Relaxed structures: P-62m Pt2Ge(10-10) on P63/mmc BaAgP(10-10)

5 cells of Pt2Ge(10-10) on 3 of BaAgP(10-10), with [1-216] along [1-21-3]; the film is strained by +3.4% and −3.1% in the plane and +0.3% along its normal. The learned potential PET-MAD placed the film on the substrate, for up to three pairs of terminations. DFT then relaxed up to 6 Å on each side of the interface, with the rest of the substrate held and the rest of the film rigid, and the same atoms of each slab alone.

The interface (36 Ag, 36 Ba, 30 Ge, 36 P and 60 Pt atoms), relaxed in r2SCAN+rVV10:
198
Lattice="4.4837 8.8647 0 -8.9675 8.8647 0 0 0 48" pbc="T T F"
Ag -6.724 6.647 6.583
Ag -2.241 6.646 6.583
Ag 2.243 6.646 6.583
P -4.482 6.646 7.548
P 0.002 6.646 7.548
P -4.482 15.51 7.548
Ba -2.243 4.402 8.865
Ba -6.721 8.897 8.863
Ba -2.237 8.897 8.863
Ba 2.246 8.897 8.863
Ba -6.726 13.267 8.865
Ba -2.243 13.267 8.865
P 0 2.22 10.088
Ag -4.485 6.648 10.122
Ag -0.002 6.648 10.122
P -4.483 11.084 10.088
P 0 11.084 10.088
Ag -4.485 15.512 10.122
Ag -2.237 2.215 11.44
P -6.727 6.653 11.392
P -2.243 6.653 11.392
P 2.24 6.653 11.392
Ag -6.721 11.08 11.44
Ag -2.237 11.08 11.44
Ba 0 0 12.718
Ba -4.484 4.432 12.718
Ba 0 4.432 12.718
Ba -4.484 8.865 12.718
Ba 0 8.865 12.718
Ba -4.484 13.297 12.718
P -2.242 2.216 14.012
Ag -6.726 6.649 14.012
Ag -2.242 6.649 14.012
Ag 2.242 6.648 14.012
P -6.726 11.081 14.012
P -2.242 11.081 14.012
Ag 0 2.216 15.306
P -4.484 6.648 15.306
P 0 6.649 15.306
Ag -4.484 11.081 15.306
Ag 0 11.081 15.306
P -4.484 15.513 15.306
Ba -2.242 4.432 16.601
Ba 2.242 4.432 16.601
Ba -6.726 8.865 16.601
Ba -2.242 8.865 16.601
Ba 2.242 8.865 16.601
Ba -2.242 13.297 16.601
P 0 2.216 17.895
Ag -4.484 6.648 17.895
Ag 0 6.649 17.895
P -4.484 11.081 17.895
P 0 11.081 17.895
Ag -4.484 15.513 17.895
Ag -2.242 2.216 19.189
P -6.726 6.648 19.189
P -2.242 6.649 19.189
P 2.242 6.648 19.189
Ag -6.726 11.081 19.189
Ag -2.242 11.081 19.189
Ba 0 0 20.484
Ba -4.484 4.432 20.484
Ba 0 4.432 20.484
Ba -4.484 8.865 20.484
Ba 0 8.865 20.484
Ba -4.484 13.297 20.484
P -2.242 2.216 21.778
Ag -6.726 6.649 21.778
Ag -2.242 6.649 21.778
Ag 2.242 6.648 21.778
P -6.726 11.081 21.778
P -2.242 11.081 21.778
Ag 0 2.216 23.073
P -4.484 6.648 23.073
P 0 6.649 23.073
Ag -4.484 11.081 23.073
Ag 0 11.081 23.073
P -4.484 15.513 23.073
Ba -2.242 4.432 24.367
Ba 2.242 4.432 24.367
Ba -6.726 8.865 24.367
Ba -2.242 8.865 24.367
Ba 2.242 8.865 24.367
Ba -2.242 13.297 24.367
Ag -4.481 6.646 25.629
Ag -4.487 15.47 25.621
P 0.002 2.191 25.682
Ag -0.003 6.609 25.669
P -4.511 11.132 25.695
P 0.032 11.115 25.67
Ag -2.21 2.327 26.93
P 2.234 6.588 26.881
P -2.227 6.676 26.902
Ag -2.211 11.156 26.865
P -2.248 15.493 26.878
Ag -6.795 11.142 27.021
Ba -4.444 8.864 28.18
Ba -4.532 17.578 28.19
Ba -0.003 8.812 28.27
Ba -4.432 4.759 28.39
Ba -4.526 13.43 28.357
Ba 0.065 4.842 28.755
P -2.111 11.23 29.354
P -2.161 2.314 29.473
P -6.832 10.955 29.578
Pt 2.128 9.211 30.688
Pt -4.958 7.316 30.839
Pt -7.007 8.953 30.751
Ag 0.14 11.274 30.796
Pt 2.404 6.482 30.943
Ge -2.454 7.135 30.89
Ag -0.01 2.077 30.96
Ag -2.121 13.046 31.031
Pt -2.132 9.708 31.087
Pt -6.539 12.494 31.243
Pt -0.095 7.643 31.356
Ge -4.788 16.959 31.501
Pt -3.863 5.145 31.738
Ge -4.452 9.544 31.668
Ge -4.629 13.91 31.653
Ge -1.998 3.675 31.758
Pt 0.093 4.847 32.154
Pt -2.782 15.463 32.185
Ge -0.704 9.921 33.242
Pt -1.946 6.539 33.293
Pt 1.618 9.053 33.416
Pt 2.655 5.361 33.536
Pt -5.478 10.742 33.456
Pt 0.696 11.959 33.537
Ge 1.357 3.132 33.592
Ge -1.236 13.57 33.571
Pt -0.979 2.388 33.669
Ge 0.548 6.794 33.651
Pt -4.73 6.994 33.657
Ge -6.75 8.541 33.712
Pt -3.016 9.275 33.82
Pt -3.658 13.058 33.769
Pt -4.713 16.698 33.927
Pt -1.655 11.637 35.225
Pt 0.069 4.697 35.312
Pt -0.791 8.227 35.295
Pt -7.959 10.049 35.32
Pt -2.543 15.319 35.339
Ge -2.26 3.855 35.476
Ge -3.134 7.319 35.522
Ge 3.081 9.347 35.5
Ge -4.017 11.049 35.496
Ge -4.901 14.553 35.55
Pt -4.458 5.086 35.771
Pt 1.843 6.995 35.778
Pt -5.296 8.796 35.798
Pt 0.87 10.44 35.813
Pt -6.25 12.31 35.758
Pt -0.775 2.435 37.07
Pt -1.672 5.981 37.07
Pt -2.568 9.527 37.07
Pt -3.465 13.073 37.07
Pt -4.362 16.619 37.07
Ge 1.082 4.021 37.495
Ge 0.185 7.567 37.495
Ge -6.989 9.34 37.495
Ge -0.711 11.113 37.495
Ge -1.608 14.659 37.495
Pt -3.266 3.712 37.85
Pt -4.163 7.257 37.85
Pt 2.115 9.03 37.85
Pt -5.059 10.803 37.85
Pt -5.956 14.349 37.85
Pt 0.354 0.936 39.211
Pt -0.543 4.482 39.211
Pt -1.44 8.028 39.211
Pt -2.337 11.574 39.211
Pt -3.233 15.12 39.211
Ge -1.851 2.204 39.444
Ge -2.748 5.75 39.444
Ge 3.529 7.523 39.444
Ge -3.645 9.296 39.444
Ge -4.542 12.842 39.444
Pt 1.152 6.816 39.727
Pt -6.022 8.589 39.727
Pt 0.256 10.362 39.727
Pt -6.918 12.135 39.727
Pt -0.641 13.908 39.727
Pt -2.925 3.797 41.049
Pt -3.822 7.343 41.049
Pt 2.455 9.116 41.049
Pt -4.718 10.889 41.049
Pt -5.615 14.435 41.049
Pt -0.284 2.652 41.374
Ge 0.942 4.862 41.428
Pt -1.18 6.198 41.374
Ge -6.232 6.636 41.428
Ge 0.045 8.408 41.428
Pt -2.077 9.744 41.374
Ge -7.129 10.181 41.428
Ge -0.852 11.954 41.428
Pt -2.974 13.29 41.374
Pt -3.871 16.835 41.374

The strained slab of P-62m Pt2Ge(10-10) alone (30 Ge and 60 Pt atoms), relaxed in r2SCAN+rVV10:
90
Lattice="4.4837 8.8647 0 -8.9675 8.8647 0 0 0 23.04" pbc="T T F"
Ge -2.006 4.104 6.575
Pt -4.169 5.417 6.644
Pt 2.108 7.191 6.645
Ge -2.903 7.652 6.575
Pt -5.065 8.963 6.645
Ge 3.375 9.425 6.575
Pt 1.213 10.736 6.645
Ge -3.799 11.196 6.575
Pt -5.962 12.508 6.644
Ge -4.697 14.743 6.574
Pt 0.396 4.789 7.032
Pt -0.502 8.336 7.033
Pt -7.676 10.109 7.034
Pt -1.398 11.881 7.033
Pt -2.295 15.428 7.032
Pt -1.834 6.044 8.249
Pt -3.627 13.136 8.25
Pt -0.936 2.499 8.254
Pt -2.73 9.59 8.254
Pt -4.524 16.682 8.251
Ge 1.428 3.198 8.623
Ge 0.531 6.743 8.622
Ge -6.643 8.516 8.623
Ge -0.365 10.289 8.623
Ge -1.263 13.836 8.622
Pt -3.488 3.701 8.728
Pt -4.384 7.246 8.728
Pt 1.893 9.019 8.729
Pt -5.281 10.793 8.729
Pt -6.177 14.338 8.728
Pt 0.118 4.783 10.303
Pt -0.779 8.329 10.303
Pt -7.952 10.102 10.303
Pt -1.675 11.875 10.303
Pt -2.572 15.42 10.303
Ge -2.165 4.066 10.654
Ge -3.062 7.612 10.655
Ge 3.216 9.385 10.655
Ge -3.958 11.158 10.655
Ge -4.856 14.704 10.655
Pt -4.474 5.319 10.81
Pt 1.802 7.091 10.81
Pt -5.372 8.864 10.81
Pt 0.906 10.637 10.81
Pt -6.268 12.411 10.81
Pt -0.771 2.567 12.12
Pt -1.668 6.112 12.12
Pt -2.564 9.658 12.12
Pt -3.461 13.204 12.12
Pt -4.358 16.75 12.12
Ge 1.086 4.152 12.545
Ge 0.19 7.698 12.545
Ge -6.984 9.471 12.545
Ge -0.707 11.244 12.545
Ge -1.604 14.79 12.545
Pt -3.262 3.843 12.9
Pt -4.158 7.389 12.9
Pt 2.119 9.162 12.9
Pt -5.055 10.935 12.9
Pt -5.952 14.48 12.9
Pt 0.358 1.067 14.261
Pt -0.539 4.613 14.261
Pt -1.436 8.159 14.261
Pt -2.333 11.705 14.261
Pt -3.229 15.251 14.261
Ge -1.847 2.336 14.494
Ge -2.744 5.882 14.494
Ge 3.533 7.654 14.494
Ge -3.641 9.427 14.494
Ge -4.537 12.973 14.494
Pt -5.121 5.175 14.777
Pt 1.157 6.948 14.777
Pt -6.017 8.721 14.777
Pt 0.26 10.494 14.777
Pt -6.914 12.267 14.777
Pt -2.921 3.929 16.099
Pt -3.817 7.474 16.099
Pt 2.46 9.247 16.099
Pt -4.714 11.02 16.099
Pt -5.611 14.566 16.099
Pt -0.279 2.783 16.424
Pt -1.176 6.329 16.424
Pt -2.073 9.875 16.424
Pt -2.97 13.421 16.424
Pt -3.866 16.967 16.424
Ge 0.946 4.994 16.478
Ge -6.228 6.767 16.478
Ge 0.049 8.54 16.478
Ge -7.125 10.312 16.478
Ge -0.848 12.085 16.478
